Relaxed crystal structures

Mn2PdPt (Cmmm), relaxed in r2SCAN:
{"group": "Cmmm", "cell": {"a": 5.691, "b": 7.27, "c": 2.838}, "sites": [["Mn", "4e", 0.25, 0.25, 0], ["Pd", "2c", 0.5, 0, 0.5], ["Pt", "2d", 0, 0, 0.5]]}

Mn2IrPt (Cmmm), relaxed in r2SCAN:
{"group": "Cmmm", "cell": {"a": 5.568, "b": 7.325, "c": 2.778}, "sites": [["Mn", "4e", 0.25, 0.25, 0], ["Ir", "2c", 0.5, 0, 0.5], ["Pt", "2d", 0, 0, 0.5]]}

Mn4PdPt3 (I4/mmm), relaxed in r2SCAN:
{"group": "I4/mmm", "cell": {"a": 5.675, "c": 7.293}, "sites": [["Mn", "8f", 0.25, 0.25, 0.25], ["Pd", "2a", 0, 0, 0], ["Pt", "2b", 0, 0, 0.5], ["Pt", "4c", 0, 0.5, 0]]}

Mn4PdPt3 (I4/mmm), relaxed in BEEF-vdW:
{"group": "I4/mmm", "cell": {"a": 5.714, "c": 7.412}, "sites": [["Mn", "8f", 0.25, 0.25, 0.25], ["Pd", "2a", 0, 0, 0], ["Pt", "2b", 0, 0, 0.5], ["Pt", "4c", 0, 0.5, 0]]}

Mn5PdPt4 (P4/m), relaxed in r2SCAN:
{"group": "P4/m", "cell": {"a": 6.343, "c": 3.651}, "sites": [["Mn", "1d", 0.5, 0.5, 0.5], ["Mn", "4k", 0.3007, 0.1004, 0.5], ["Pd", "1a", 0, 0, 0], ["Pt", "4j", 0.1994, 0.4003, 0]]}

Mn5PdPt4 (C2/m), relaxed in r2SCAN:
{"group": "C2/m", "cell": {"a": 14.074, "b": 4.018, "c": 5.42, "beta": 106.61}, "sites": [["Mn", "2c", 0, 0, 0.5], ["Mn", "4i", 0.2002, 0, 0.0993], ["Mn", "4i", 0.3999, 0, 0.7005], ["Pd", "2a", 0, 0, 0], ["Pt", "4i", 0.1996, 0, 0.5989], ["Pt", "4i", 0.4005, 0, 0.2004]]}

Mn4NiPt3 (I4/mmm), relaxed in r2SCAN:
{"group": "I4/mmm", "cell": {"a": 5.562, "c": 7.29}, "sites": [["Mn", "8f", 0.25, 0.25, 0.25], ["Ni", "2a", 0, 0, 0], ["Pt", "2b", 0, 0, 0.5], ["Pt", "4c", 0, 0.5, 0]]}

Mn2AsTe (I4/mmm), relaxed in r2SCAN:
{"group": "I4/mmm", "cell": {"a": 4.376, "c": 22.59}, "sites": [["Mn", "8g", 0, 0.5, 0.1087], ["As", "4e", 0, 0, 0.0537], ["Te", "4e", 0, 0, 0.3191]]}
